Relaxed structures from a DFT study of these cases:
- a large monolayer island on the (110) surface of Cu (Fm-3m); unreconstructed, the step along [1-12] and the step along [001]
- the step along [1-10] on the (110) surface of Cu (Fm-3m); unreconstructed, one layer high
- the step along [1-12] on the (110) surface of Cu (Fm-3m); unreconstructed, one layer high
- the step along [001] on the (110) surface of Cu (Fm-3m); unreconstructed, one layer high

They can include metastable forms, forms that only their symmetry keeps from distorting, and reference structures, such as a clean host or a free molecule. Many lattices were held, and may come from another functional.

A slab (21 Cu atoms), relaxed in PBEsol:
21
Lattice="2.524 0 0 1.262 5.501 0 0 0 28.4" pbc="T T F"
Cu 1.262 3.753 6.142
Cu 2.524 1.741 6.84
Cu 2.524 5.254 7.625
Cu 1.262 3.195 8.501
Cu 2.524 1.154 9.298
Cu 2.524 4.64 10.114
Cu 1.262 2.605 10.93
Cu 2.524 0.58 11.754
Cu 2.524 4.055 12.564
Cu 1.262 2.029 13.384
Cu 0 0 14.2
Cu 2.524 3.472 15.016
Cu 1.262 1.446 15.836
Cu 1.262 4.921 16.646
Cu 2.524 2.896 17.47
Cu 1.262 0.861 18.286
Cu 1.262 4.347 19.102
Cu 2.524 2.306 19.899
Cu 1.262 0.247 20.775
Cu 1.262 3.76 21.56
Cu 2.524 1.748 22.258

A slab (6 Cu atoms), relaxed in PBEsol:
6
Lattice="2.524 0 0 0 3.5695 0 0 0 18.3" pbc="T T F"
Cu 0 0 6.084
Cu 1.262 1.785 7.216
Cu 0 0 8.538
Cu 1.262 1.785 9.762
Cu 0 0 11.084
Cu 1.262 1.785 12.216

A slab (7 Cu atoms), relaxed in PBEsol:
7
Lattice="2.524 0 0 0 3.5695 0 0 0 19.6" pbc="T T F"
Cu 0 0 6.111
Cu 1.262 1.785 7.25
Cu 0 0 8.553
Cu 1.262 1.785 9.8
Cu 0 0 11.047
Cu 1.262 1.785 12.35
Cu 0 0 13.489

A slab (8 Cu atoms), relaxed in PBEsol:
8
Lattice="2.524 0 0 0 3.5695 0 0 0 20.8" pbc="T T F"
Cu 0 0 6.07
Cu 1.262 1.785 7.207
Cu 0 0 8.522
Cu 1.262 1.785 9.762
Cu 0 0 11.038
Cu 1.262 1.785 12.278
Cu 0 0 13.593
Cu 1.262 1.785 14.73

A slab (9 Cu atoms), relaxed in PBEsol:
9
Lattice="2.524 0 0 0 3.5695 0 0 0 22.1" pbc="T T F"
Cu 0 0 6.101
Cu 1.262 1.785 7.239
Cu 0 0 8.544
Cu 1.262 1.785 9.79
Cu 0 0 11.05
Cu 1.262 1.785 12.31
Cu 0 0 13.556
Cu 1.262 1.785 14.861
Cu 0 0 15.999

A slab (10 Cu atoms), relaxed in PBEsol:
10
Lattice="2.524 0 0 0 3.5695 0 0 0 23.4" pbc="T T F"
Cu 0 0 6.108
Cu 1.262 1.785 7.245
Cu 0 0 8.56
Cu 1.262 1.785 9.802
Cu 0 0 11.074
Cu 1.262 1.785 12.326
Cu 0 0 13.598
Cu 1.262 1.785 14.84
Cu 0 0 16.155
Cu 1.262 1.785 17.292

A slab (11 Cu atoms), relaxed in PBEsol:
11
Lattice="2.524 0 0 0 3.5695 0 0 0 24.6" pbc="T T F"
Cu 0 0 6.088
Cu 1.262 1.785 7.226
Cu 0 0 8.533
Cu 1.262 1.785 9.779
Cu 0 0 11.041
Cu 1.262 1.785 12.3
Cu 0 0 13.559
Cu 1.262 1.785 14.821
Cu 0 0 16.067
Cu 1.262 1.785 17.374
Cu 0 0 18.512

A slab (12 Cu atoms), relaxed in PBEsol:
12
Lattice="2.524 0 0 0 3.5695 0 0 0 25.9" pbc="T T F"
Cu 0 0 6.092
Cu 1.262 1.785 7.23
Cu 0 0 8.545
Cu 1.262 1.785 9.788
Cu 0 0 11.061
Cu 1.262 1.785 12.315
Cu 0 0 13.585
Cu 1.262 1.785 14.839
Cu 0 0 16.112
Cu 1.262 1.785 17.355
Cu 0 0 18.67
Cu 1.262 1.785 19.808

A slab (13 Cu atoms), relaxed in PBEsol:
13
Lattice="2.524 0 0 0 3.5695 0 0 0 27.1" pbc="T T F"
Cu 0 0 6.079
Cu 1.262 1.785 7.218
Cu 0 0 8.524
Cu 1.262 1.785 9.769
Cu 0 0 11.032
Cu 1.262 1.785 12.291
Cu 0 0 13.55
Cu 1.262 1.785 14.809
Cu 0 0 16.068
Cu 1.262 1.785 17.331
Cu 0 0 18.576
Cu 1.262 1.785 19.882
Cu 0 0 21.021

A slab (14 Cu atoms), relaxed in PBEsol:
14
Lattice="2.524 0 0 0 3.5695 0 0 0 28.4" pbc="T T F"
Cu 0 0 6.086
Cu 1.262 1.785 7.223
Cu 0 0 8.536
Cu 1.262 1.785 9.779
Cu 0 0 11.05
Cu 1.262 1.785 12.304
Cu 0 0 13.573
Cu 1.262 1.785 14.827
Cu 0 0 16.096
Cu 1.262 1.785 17.35
Cu 0 0 18.621
Cu 1.262 1.785 19.864
Cu 0 0 21.177
Cu 1.262 1.785 22.314

A slab (15 Cu atoms), relaxed in PBEsol:
15
Lattice="2.524 0 0 0 3.5695 0 0 0 29.7" pbc="T T F"
Cu 0 0 6.118
Cu 1.262 1.785 7.255
Cu 0 0 8.562
Cu 1.262 1.785 9.806
Cu 0 0 11.07
Cu 1.262 1.785 12.329
Cu 0 0 13.589
Cu 1.262 1.785 14.85
Cu 0 0 16.111
Cu 1.262 1.785 17.371
Cu 0 0 18.63
Cu 1.262 1.785 19.894
Cu 0 0 21.138
Cu 1.262 1.785 22.445
Cu 0 0 23.582

A slab (16 Cu atoms), relaxed in PBEsol:
16
Lattice="2.524 0 0 0 3.5695 0 0 0 30.9" pbc="T T F"
Cu 0 0 6.063
Cu 1.262 1.785 7.2
Cu 0 0 8.513
Cu 1.262 1.785 9.757
Cu 0 0 11.029
Cu 1.262 1.785 12.286
Cu 0 0 13.557
Cu 1.262 1.785 14.814
Cu 0 0 16.086
Cu 1.262 1.785 17.343
Cu 0 0 18.614
Cu 1.262 1.785 19.871
Cu 0 0 21.143
Cu 1.262 1.785 22.387
Cu 0 0 23.7
Cu 1.262 1.785 24.837

A slab (17 Cu atoms), relaxed in PBEsol:
17
Lattice="2.524 0 0 0 3.5695 0 0 0 32.2" pbc="T T F"
Cu 0 0 6.105
Cu 1.262 1.785 7.242
Cu 0 0 8.551
Cu 1.262 1.785 9.796
Cu 0 0 11.059
Cu 1.262 1.785 12.317
Cu 0 0 13.578
Cu 1.262 1.785 14.838
Cu 0 0 16.1
Cu 1.262 1.785 17.362
Cu 0 0 18.622
Cu 1.262 1.785 19.883
Cu 0 0 21.141
Cu 1.262 1.785 22.404
Cu 0 0 23.649
Cu 1.262 1.785 24.958
Cu 0 0 26.095

A slab (18 Cu atoms), relaxed in PBEsol:
18
Lattice="2.524 0 0 0 3.5695 0 0 0 33.5" pbc="T T F"
Cu 0 0 6.113
Cu 1.262 1.785 7.251
Cu 0 0 8.563
Cu 1.262 1.785 9.806
Cu 0 0 11.075
Cu 1.262 1.785 12.33
Cu 0 0 13.597
Cu 1.262 1.785 14.853
Cu 0 0 16.122
Cu 1.262 1.785 17.378
Cu 0 0 18.647
Cu 1.262 1.785 19.903
Cu 0 0 21.17
Cu 1.262 1.785 22.425
Cu 0 0 23.694
Cu 1.262 1.785 24.937
Cu 0 0 26.249
Cu 1.262 1.785 27.387

A slab (19 Cu atoms), relaxed in PBEsol:
19
Lattice="2.524 0 0 0 3.5695 0 0 0 34.7" pbc="T T F"
Cu 0 0 6.089
Cu 1.262 1.785 7.227
Cu 0 0 8.536
Cu 1.262 1.785 9.781
Cu 0 0 11.046
Cu 1.262 1.785 12.304
Cu 0 0 13.566
Cu 1.262 1.785 14.826
Cu 0 0 16.089
Cu 1.262 1.785 17.35
Cu 0 0 18.611
Cu 1.262 1.785 19.874
Cu 0 0 21.134
Cu 1.262 1.785 22.396
Cu 0 0 23.654
Cu 1.262 1.785 24.919
Cu 0 0 26.164
Cu 1.262 1.785 27.473
Cu 0 0 28.611

A slab (20 Cu atoms), relaxed in PBEsol:
20
Lattice="2.524 0 0 0 3.5695 0 0 0 36" pbc="T T F"
Cu 0 0 6.105
Cu 1.262 1.785 7.243
Cu 0 0 8.554
Cu 1.262 1.785 9.797
Cu 0 0 11.066
Cu 1.262 1.785 12.321
Cu 0 0 13.587
Cu 1.262 1.785 14.842
Cu 0 0 16.11
Cu 1.262 1.785 17.366
Cu 0 0 18.634
Cu 1.262 1.785 19.89
Cu 0 0 21.158
Cu 1.262 1.785 22.413
Cu 0 0 23.679
Cu 1.262 1.785 24.934
Cu 0 0 26.203
Cu 1.262 1.785 27.446
Cu 0 0 28.757
Cu 1.262 1.785 29.895

A slab (21 Cu atoms), relaxed in PBEsol:
21
Lattice="2.524 0 0 0 3.5695 0 0 0 37.2" pbc="T T F"
Cu 0 0 6.078
Cu 1.262 1.785 7.217
Cu 0 0 8.527
Cu 1.262 1.785 9.771
Cu 0 0 11.038
Cu 1.262 1.785 12.295
Cu 0 0 13.558
Cu 1.262 1.785 14.816
Cu 0 0 16.078
Cu 1.262 1.785 17.338
Cu 0 0 18.6
Cu 1.262 1.785 19.862
Cu 0 0 21.122
Cu 1.262 1.785 22.384
Cu 0 0 23.642
Cu 1.262 1.785 24.905
Cu 0 0 26.162
Cu 1.262 1.785 27.429
Cu 0 0 28.673
Cu 1.262 1.785 29.983
Cu 0 0 31.122

A slab (15 Cu atoms), relaxed in PBEsol:
15
Lattice="2.524 0 0 1.262 5.501 0 0 0 23.5" pbc="T T F"
Cu 1.262 3.169 6.146
Cu 2.524 1.162 6.858
Cu 2.524 4.672 7.631
Cu 1.262 2.622 8.504
Cu 2.524 0.578 9.298
Cu 2.524 4.06 10.116
Cu 1.262 2.027 10.934
Cu 0 0 11.75
Cu 2.524 3.474 12.566
Cu 1.262 1.441 13.384
Cu 1.262 4.923 14.202
Cu 2.524 2.879 14.996
Cu 1.262 0.829 15.869
Cu 1.262 4.339 16.642
Cu 2.524 2.332 17.354

A slab (36 Cu atoms), relaxed in PBEsol:
36
Lattice="2.524 0 0 1.262 9.0125 0 0 0 29.5" pbc="T T F"
Cu 1.262 1.22 6.137
Cu 1.262 4.776 6.601
Cu 1.262 8.293 7.012
Cu 2.524 2.85 7.482
Cu 2.524 6.386 7.968
Cu 1.262 0.885 8.529
Cu 1.262 4.427 9.02
Cu 1.262 7.94 9.509
Cu 2.524 2.48 10.004
Cu 2.524 6.009 10.501
Cu 1.262 0.527 11.004
Cu 1.262 4.066 11.508
Cu 1.262 7.595 12.008
Cu 2.524 2.119 12.5
Cu 2.524 5.657 13.002
Cu 1.262 0.176 13.499
Cu 1.262 3.712 14
Cu 1.262 7.246 14.505
Cu 2.524 1.767 14.995
Cu 2.524 5.3 15.5
Cu 2.524 8.836 16.001
Cu 1.262 3.356 16.498
Cu 1.262 6.894 17
Cu 2.524 1.418 17.492
Cu 2.524 4.947 17.992
Cu 2.524 8.486 18.496
Cu 1.262 3.003 18.999
Cu 1.262 6.532 19.496
Cu 2.524 1.072 19.991
Cu 2.524 4.586 20.48
Cu 2.524 8.128 20.971
Cu 1.262 2.626 21.532
Cu 1.262 6.163 22.018
Cu 2.524 0.72 22.488
Cu 2.524 4.237 22.899
Cu 2.524 7.792 23.363

A slab (26 Cu atoms), relaxed in PBEsol:
26
Lattice="2.524 0 0 1.262 9.0125 0 0 0 24.5" pbc="T T F"
Cu 1.262 0.868 6.129
Cu 1.262 4.422 6.59
Cu 1.262 7.945 7.013
Cu 2.524 2.498 7.47
Cu 2.524 6.033 7.957
Cu 1.262 0.534 8.526
Cu 1.262 4.079 9.012
Cu 1.262 7.586 9.505
Cu 2.524 2.129 9.997
Cu 2.524 5.658 10.501
Cu 1.262 0.174 11.004
Cu 1.262 3.712 11.504
Cu 1.262 7.243 12.007
Cu 2.524 1.77 12.493
Cu 2.524 5.3 12.996
Cu 2.524 8.839 13.496
Cu 1.262 3.355 13.999
Cu 1.262 6.884 14.503
Cu 2.524 1.426 14.995
Cu 2.524 4.933 15.488
Cu 2.524 8.479 15.974
Cu 1.262 2.979 16.543
Cu 1.262 6.515 17.03
Cu 2.524 1.067 17.487
Cu 2.524 4.591 17.91
Cu 2.524 8.144 18.371

A slab (50 Cu atoms), relaxed in PBEsol:
50
Lattice="2.524 0 0 1.262 12.5568 0 0 0 29.6" pbc="T T F"
Cu 1.262 0.875 6.147
Cu 1.262 4.445 6.466
Cu 1.262 7.994 6.81
Cu 1.262 11.525 7.097
Cu 2.524 2.556 7.428
Cu 2.524 6.108 7.77
Cu 2.524 9.653 8.119
Cu 1.262 0.632 8.552
Cu 1.262 4.198 8.902
Cu 1.262 7.744 9.251
Cu 1.262 11.267 9.603
Cu 2.524 2.288 9.962
Cu 2.524 5.845 10.315
Cu 2.524 9.382 10.674
Cu 1.262 0.374 11.031
Cu 1.262 3.937 11.396
Cu 1.262 7.486 11.757
Cu 1.262 11.032 12.113
Cu 2.524 2.028 12.464
Cu 2.524 5.583 12.825
Cu 2.524 9.132 13.187
Cu 1.262 0.125 13.546
Cu 1.262 3.677 13.906
Cu 1.262 7.23 14.268
Cu 1.262 10.781 14.627
Cu 2.524 1.775 14.973
Cu 2.524 5.327 15.332
Cu 2.524 8.88 15.694
Cu 2.524 12.432 16.054
Cu 1.262 3.425 16.413
Cu 1.262 6.974 16.775
Cu 1.262 10.529 17.136
Cu 2.524 1.525 17.487
Cu 2.524 5.071 17.843
Cu 2.524 8.62 18.204
Cu 2.524 12.183 18.569
Cu 1.262 3.174 18.926
Cu 1.262 6.712 19.285
Cu 1.262 10.268 19.638
Cu 2.524 1.29 19.997
Cu 2.524 4.813 20.349
Cu 2.524 8.359 20.698
Cu 2.524 11.925 21.048
Cu 1.262 2.903 21.481
Cu 1.262 6.449 21.83
Cu 1.262 10.001 22.172
Cu 2.524 1.031 22.503
Cu 2.524 4.563 22.79
Cu 2.524 8.112 23.134
Cu 2.524 11.682 23.453

A slab (36 Cu atoms), relaxed in PBEsol:
36
Lattice="2.524 0 0 1.262 12.5568 0 0 0 24.6" pbc="T T F"
Cu 1.262 0.617 6.158
Cu 1.262 4.187 6.485
Cu 1.262 7.736 6.831
Cu 1.262 11.268 7.106
Cu 2.524 2.297 7.444
Cu 2.524 5.85 7.787
Cu 2.524 9.399 8.132
Cu 1.262 0.372 8.566
Cu 1.262 3.937 8.919
Cu 1.262 7.487 9.268
Cu 1.262 11.014 9.618
Cu 2.524 2.029 9.974
Cu 2.524 5.588 10.328
Cu 2.524 9.129 10.681
Cu 1.262 0.122 11.045
Cu 1.262 3.681 11.406
Cu 1.262 7.23 11.767
Cu 1.262 10.778 12.123
Cu 2.524 1.778 12.477
Cu 2.524 5.327 12.833
Cu 2.524 8.876 13.194
Cu 2.524 12.434 13.555
Cu 1.262 3.428 13.919
Cu 1.262 6.969 14.272
Cu 1.262 10.528 14.626
Cu 2.524 1.543 14.982
Cu 2.524 5.07 15.332
Cu 2.524 8.619 15.681
Cu 2.524 12.185 16.034
Cu 1.262 3.157 16.468
Cu 1.262 6.707 16.813
Cu 1.262 10.26 17.156
Cu 2.524 1.289 17.494
Cu 2.524 4.821 17.769
Cu 2.524 8.37 18.115
Cu 2.524 11.94 18.442

A slab (64 Cu atoms), relaxed in PBEsol:
64
Lattice="2.524 0 0 1.262 16.1122 0 0 0 29.6" pbc="T T F"
Cu 1.262 0.692 6.126
Cu 1.262 4.251 6.36
Cu 1.262 7.801 6.635
Cu 1.262 11.368 6.917
Cu 1.262 14.918 7.122
Cu 2.524 2.394 7.375
Cu 2.524 5.938 7.635
Cu 2.524 9.495 7.905
Cu 2.524 13.066 8.182
Cu 1.262 0.495 8.538
Cu 1.262 4.063 8.81
Cu 1.262 7.616 9.079
Cu 1.262 11.171 9.355
Cu 1.262 14.711 9.633
Cu 2.524 2.18 9.911
Cu 2.524 5.742 10.183
Cu 2.524 9.294 10.457
Cu 2.524 12.846 10.739
Cu 1.262 0.291 11.027
Cu 1.262 3.859 11.313
Cu 1.262 7.417 11.589
Cu 1.262 10.971 11.866
Cu 1.262 14.524 12.147
Cu 2.524 1.976 12.422
Cu 2.524 5.539 12.702
Cu 2.524 9.094 12.979
Cu 2.524 12.651 13.264
Cu 1.262 0.098 13.544
Cu 1.262 3.657 13.825
Cu 1.262 7.218 14.106
Cu 1.262 10.773 14.384
Cu 1.262 14.333 14.663
Cu 2.524 1.779 14.937
Cu 2.524 5.34 15.216
Cu 2.524 8.894 15.494
Cu 2.524 12.455 15.775
Cu 2.524 16.014 16.056
Cu 1.262 3.461 16.336
Cu 1.262 7.018 16.621
Cu 1.262 10.573 16.898
Cu 1.262 14.136 17.178
Cu 2.524 1.588 17.453
Cu 2.524 5.141 17.734
Cu 2.524 8.695 18.011
Cu 2.524 12.253 18.287
Cu 2.524 15.821 18.573
Cu 1.262 3.266 18.861
Cu 1.262 6.818 19.143
Cu 1.262 10.37 19.417
Cu 1.262 13.932 19.689
Cu 2.524 1.402 19.967
Cu 2.524 4.941 20.245
Cu 2.524 8.496 20.521
Cu 2.524 12.05 20.79
Cu 2.524 15.617 21.062
Cu 1.262 3.047 21.418
Cu 1.262 6.617 21.695
Cu 1.262 10.175 21.965
Cu 1.262 13.718 22.225
Cu 2.524 1.194 22.478
Cu 2.524 4.744 22.683
Cu 2.524 8.312 22.965
Cu 2.524 11.861 23.24
Cu 2.524 15.42 23.474

A slab (46 Cu atoms), relaxed in PBEsol:
46
Lattice="2.524 0 0 1.262 16.1122 0 0 0 24.6" pbc="T T F"
Cu 1.262 0.492 6.138
Cu 1.262 4.05 6.369
Cu 1.262 7.611 6.649
Cu 1.262 11.174 6.933
Cu 1.262 14.722 7.138
Cu 2.524 2.194 7.386
Cu 2.524 5.742 7.644
Cu 2.524 9.301 7.918
Cu 2.524 12.867 8.201
Cu 1.262 0.297 8.556
Cu 1.262 3.865 8.821
Cu 1.262 7.42 9.097
Cu 1.262 10.974 9.374
Cu 1.262 14.512 9.649
Cu 2.524 1.982 9.926
Cu 2.524 5.544 10.195
Cu 2.524 9.099 10.472
Cu 2.524 12.648 10.757
Cu 1.262 0.093 11.043
Cu 1.262 3.665 11.323
Cu 1.262 7.22 11.601
Cu 1.262 10.77 11.884
Cu 1.262 14.328 12.166
Cu 2.524 1.784 12.434
Cu 2.524 5.342 12.716
Cu 2.524 8.892 12.999
Cu 2.524 12.447 13.277
Cu 2.524 16.019 13.557
Cu 1.262 3.464 13.843
Cu 1.262 7.014 14.128
Cu 1.262 10.569 14.405
Cu 1.262 14.13 14.674
Cu 2.524 1.6 14.951
Cu 2.524 5.138 15.226
Cu 2.524 8.692 15.503
Cu 2.524 12.248 15.779
Cu 2.524 15.815 16.044
Cu 1.262 3.246 16.399
Cu 1.262 6.812 16.682
Cu 1.262 10.37 16.956
Cu 1.262 13.918 17.214
Cu 2.524 1.391 17.462
Cu 2.524 4.938 17.667
Cu 2.524 8.502 17.951
Cu 2.524 12.062 18.231
Cu 2.524 15.62 18.462

A slab (29 Cu atoms), relaxed in PBEsol:
29
Lattice="4.3717 0 0 0.7286 4.3106 0 0 0 28.9" pbc="T T F"
Cu 2.195 2.58 6.149
Cu 2.903 0.242 6.658
Cu 4.367 2.215 7.192
Cu 1.435 4.209 7.781
Cu 2.17 1.839 8.432
Cu 3.643 3.811 9.034
Cu 4.369 1.474 9.628
Cu 1.46 3.451 10.223
Cu 2.188 1.11 10.832
Cu 3.649 3.078 11.441
Cu 4.376 0.739 12.041
Cu 1.461 2.712 12.639
Cu 2.189 0.373 13.242
Cu 3.645 2.342 13.849
Cu 0 0 14.45
Cu 1.456 1.968 15.051
Cu 2.912 3.938 15.658
Cu 3.639 1.598 16.261
Cu 0.724 3.572 16.859
Cu 1.452 1.233 17.459
Cu 2.912 3.201 18.068
Cu 3.64 0.86 18.677
Cu 0.731 2.837 19.272
Cu 1.458 0.5 19.866
Cu 2.931 2.472 20.468
Cu 3.666 0.102 21.119
Cu 0.733 2.095 21.708
Cu 2.198 4.069 22.242
Cu 2.905 1.73 22.751

A slab (21 Cu atoms), relaxed in PBEsol:
21
Lattice="4.3717 0 0 0.7286 4.3106 0 0 0 24.1" pbc="T T F"
Cu 2.202 1.842 6.15
Cu 3.635 3.816 6.656
Cu 4.372 1.478 7.191
Cu 1.437 3.47 7.78
Cu 2.172 1.098 8.437
Cu 3.641 3.069 9.039
Cu 4.369 0.731 9.635
Cu 1.457 2.709 10.231
Cu 2.184 0.368 10.842
Cu 3.644 2.337 11.449
Cu 0 0 12.05
Cu 1.456 1.974 12.651
Cu 2.916 3.943 13.258
Cu 3.644 1.602 13.869
Cu 0.732 3.58 14.465
Cu 1.46 1.242 15.061
Cu 2.929 3.213 15.663
Cu 3.664 0.84 16.32
Cu 0.728 2.832 16.909
Cu 1.465 0.495 17.444
Cu 2.898 2.469 17.95

A slab (43 Cu atoms), relaxed in PBEsol:
43
Lattice="4.3717 0 0 2.1859 6.31 0 0 0 29.3" pbc="T T F"
Cu 2.201 1.779 6.13
Cu 3.651 3.765 6.487
Cu 5.084 5.81 6.841
Cu 4.377 1.501 7.2
Cu 1.446 3.556 7.603
Cu 2.902 5.565 7.989
Cu 2.174 1.255 8.469
Cu 3.639 3.282 8.885
Cu 5.103 5.296 9.28
Cu 4.373 1.008 9.695
Cu 1.458 3.028 10.104
Cu 2.915 5.052 10.505
Cu 2.19 0.754 10.93
Cu 3.645 2.775 11.352
Cu 5.102 4.792 11.76
Cu 4.376 0.502 12.176
Cu 1.459 2.521 12.587
Cu 2.914 4.542 12.992
Cu 2.188 0.25 13.409
Cu 3.645 2.271 13.827
Cu 5.099 4.291 14.238
Cu 0 0 14.65
Cu 1.458 2.019 15.062
Cu 2.912 4.039 15.473
Cu 4.37 6.06 15.891
Cu 3.644 1.768 16.308
Cu 5.098 3.789 16.713
Cu 2.182 5.808 17.124
Cu 1.456 1.518 17.54
Cu 2.912 3.535 17.948
Cu 4.368 5.556 18.37
Cu 3.642 1.258 18.795
Cu 5.099 3.282 19.196
Cu 2.185 5.302 19.605
Cu 1.454 1.014 20.02
Cu 2.919 3.028 20.415
Cu 4.384 5.055 20.831
Cu 3.656 0.745 21.311
Cu 5.112 2.754 21.697
Cu 2.18 4.809 22.1
Cu 1.474 0.5 22.459
Cu 2.906 2.545 22.813
Cu 4.357 4.531 23.17

A slab (31 Cu atoms), relaxed in PBEsol:
31
Lattice="4.3717 0 0 2.1859 6.31 0 0 0 24.4" pbc="T T F"
Cu 2.201 1.272 6.166
Cu 3.654 3.26 6.517
Cu 5.083 5.304 6.879
Cu 4.378 0.994 7.23
Cu 1.447 3.051 7.633
Cu 2.903 5.058 8.02
Cu 2.172 0.748 8.506
Cu 3.639 2.774 8.917
Cu 5.102 4.787 9.315
Cu 4.37 0.5 9.727
Cu 1.457 2.521 10.138
Cu 2.914 4.546 10.538
Cu 2.187 0.251 10.965
Cu 3.645 2.271 11.383
Cu 5.1 4.29 11.786
Cu 0 0 12.2
Cu 1.457 2.021 12.614
Cu 2.913 4.039 13.017
Cu 4.371 6.059 13.435
Cu 3.644 1.765 13.862
Cu 5.1 3.789 14.262
Cu 2.188 5.81 14.673
Cu 1.456 1.523 15.085
Cu 2.918 3.536 15.483
Cu 4.385 5.562 15.894
Cu 3.655 1.252 16.38
Cu 5.111 3.259 16.767
Cu 2.18 5.316 17.17
Cu 1.475 1.006 17.521
Cu 2.904 3.05 17.883
Cu 4.357 5.038 18.234

A slab (71 Cu atoms), relaxed in PBEsol:
71
Lattice="4.3717 0 0 0.7286 10.3813 0 0 0 29.5" pbc="T T F"
Cu 2.202 1.103 6.138
Cu 3.658 3.108 6.344
Cu 0.729 5.155 6.57
Cu 2.183 7.199 6.804
Cu 3.629 9.262 7.021
Cu 4.379 0.905 7.229
Cu 1.456 2.98 7.478
Cu 2.915 5.022 7.701
Cu 4.365 7.071 7.934
Cu 1.447 9.104 8.183
Cu 2.177 0.755 8.51
Cu 3.644 2.813 8.772
Cu 0.726 4.86 9.004
Cu 2.183 6.904 9.239
Cu 3.648 8.938 9.491
Cu 4.374 0.606 9.748
Cu 1.46 2.654 10
Cu 2.912 4.708 10.239
Cu 4.371 6.751 10.479
Cu 1.459 8.796 10.728
Cu 2.191 0.455 10.994
Cu 3.645 2.503 11.257
Cu 0.728 4.55 11.496
Cu 2.187 6.596 11.741
Cu 3.647 8.64 11.993
Cu 4.376 0.306 12.252
Cu 1.458 2.351 12.502
Cu 2.915 4.396 12.746
Cu 4.372 6.441 12.992
Cu 1.46 8.488 13.24
Cu 2.188 0.151 13.502
Cu 3.642 2.198 13.761
Cu 0.729 4.244 14.008
Cu 2.186 6.289 14.251
Cu 3.647 8.334 14.498
Cu 0 0 14.75
Cu 1.454 2.047 15.002
Cu 2.914 4.092 15.249
Cu 4.371 6.137 15.492
Cu 1.458 8.184 15.739
Cu 2.912 10.23 15.998
Cu 3.641 1.894 16.26
Cu 0.728 3.94 16.508
Cu 2.186 5.985 16.754
Cu 3.642 8.031 16.998
Cu 0.724 10.075 17.248
Cu 1.453 1.741 17.507
Cu 2.913 3.785 17.759
Cu 4.372 5.831 18.004
Cu 1.455 7.878 18.243
Cu 2.909 9.927 18.506
Cu 3.641 1.585 18.772
Cu 0.729 3.63 19.021
Cu 2.189 5.673 19.261
Cu 3.64 7.727 19.5
Cu 0.726 9.775 19.752
Cu 1.453 1.443 20.009
Cu 2.918 3.478 20.261
Cu 4.374 5.522 20.496
Cu 1.456 7.568 20.728
Cu 2.923 9.626 20.99
Cu 3.653 1.277 21.317
Cu 0.736 3.31 21.566
Cu 2.185 5.359 21.799
Cu 3.644 7.402 22.022
Cu 0.722 9.477 22.271
Cu 1.472 1.119 22.479
Cu 2.918 3.183 22.696
Cu 4.371 5.226 22.93
Cu 1.442 7.273 23.156
Cu 2.899 9.279 23.362

A slab (52 Cu atoms), relaxed in PBEsol:
52
Lattice="4.3717 0 0 0.7286 10.3813 0 0 0 24.8" pbc="T T F"
Cu 2.2 10.148 6.162
Cu 2.928 1.775 6.369
Cu 4.367 3.822 6.603
Cu 1.452 5.865 6.838
Cu 2.899 7.929 7.046
Cu 4.377 9.952 7.251
Cu 0.725 1.648 7.502
Cu 2.182 3.687 7.734
Cu 3.635 5.738 7.97
Cu 0.718 7.773 8.21
Cu 2.175 9.804 8.536
Cu 2.911 1.481 8.8
Cu 4.365 3.527 9.04
Cu 1.453 5.574 9.276
Cu 2.917 7.61 9.52
Cu 4.372 9.658 9.776
Cu 0.727 1.324 10.026
Cu 2.179 3.378 10.272
Cu 3.642 5.421 10.514
Cu 0.73 7.466 10.754
Cu 2.188 9.507 11.017
Cu 2.913 1.176 11.284
Cu 4.368 3.221 11.532
Cu 1.457 5.269 11.774
Cu 2.917 7.312 12.021
Cu 4.373 9.359 12.275
Cu 0.727 1.022 12.525
Cu 2.183 3.069 12.779
Cu 3.644 5.112 13.026
Cu 0.732 7.16 13.268
Cu 2.187 9.205 13.516
Cu 2.913 0.874 13.783
Cu 4.371 2.915 14.046
Cu 1.458 4.96 14.286
Cu 2.921 7.004 14.528
Cu 4.373 9.057 14.774
Cu 0.728 0.724 15.024
Cu 2.183 2.771 15.28
Cu 3.647 4.808 15.524
Cu 0.736 6.854 15.76
Cu 2.19 8.901 16
Cu 2.926 0.577 16.264
Cu 4.383 2.608 16.59
Cu 1.465 4.643 16.83
Cu 2.919 6.694 17.066
Cu 4.375 8.733 17.298
Cu 0.723 0.429 17.549
Cu 2.202 2.453 17.754
Cu 3.649 4.516 17.962
Cu 0.733 6.559 18.197
Cu 2.173 8.606 18.431
Cu 2.9 0.233 18.638
